Monoclinic MnSbTe from first principles

The starting structure is a guess, made by putting other elements into another crystal's structure, and relaxing or resizing it with learned potentials.

The geometry is from PBEsol (VASP, 500 eV cutoff) under symmetry constraints. Single-point runs followed with r2SCAN (VASP). Values from the machine-learned potential PET-OMat-S follow a separate relaxation.

Computing times, on virtual CPUs of a shared Intel Xeon server
Method | k-points | One run
PBEsol (VASP) | 5×5×5 | not given
r2SCAN (VASP) | 5×5×5 | not given
PET-OMat-S | n/a | under 1 s on 1 CPU
PBEsol+DMFT (w2dynamics) | 6×6×6 | 15 min on 8 CPUs
One run is the wall time to compute the 12-atom cell from scratch, at fixed geometry with those k-points, plus any analysis of its bands, orbitals and charges, which differs between methods. DMFT's k-points and times are for primitive cells, which can have fewer atoms, and one run covers its bands and all the iterations of its loop.

The formation energy's elemental references include antiferromagnetic fcc Mn. The density of states is a broadened average over interpolated bands, and can be 20% or more from the value at the Fermi level itself. The spins were started parallel, and another order may lie lower.

data_MnSbTe
_symmetry_space_group_name_H-M 'P21/c'
_symmetry_Int_Tables_number 14
_cell_length_a 6.589
_cell_length_b 6.455
_cell_length_c 6.576
_cell_angle_alpha 90
_cell_angle_beta 116.32
_cell_angle_gamma 90
loop_
_atom_site_label
_atom_site_fract_x
_atom_site_fract_y
_atom_site_fract_z
Mn1 0.2448 0.0013 0.2456
Sb1 0.6428 0.152 0.3572
Te1 0.1498 0.3602 0.3488

Property | Method and value
Formation energy (eV/atom) | PBEsol gives −0.123, PET-OMat-S gives −0.121
Spin moment per atom (μB) | PBEsol gives 0.48, r2SCAN gives 0.67
Volume per atom (Å³) | PBEsol gives 20.89, PET-OMat-S gives 21.38
Bulk modulus (GPa) | PET-OMat-S gives 94
Density of states within 0.4 eV of E_F (states/eV per atom) | PBEsol gives 0.65, r2SCAN gives 0.59

It has no band gap in PBEsol, and the states at the Fermi level are mainly Mn d. Dynamical mean-field theory (PBEsol+DMFT in w2dynamics; U = 6 eV and J = 0.76 eV on Mn d; a static U of 2 eV on Sb p and 2 eV on Te p) describes the paramagnet at 600 K. Such results depend on U and J, and some true Mott insulators stay metals. The paramagnet is a metal whose quasiparticles are damped, so its mass enhancement is rough. It has a mass enhancement of 3.8 and unscreened d moments of up to 1.7 μB.

At 0 K, PET-OMat-S finds no imaginary vibration at the zone centre.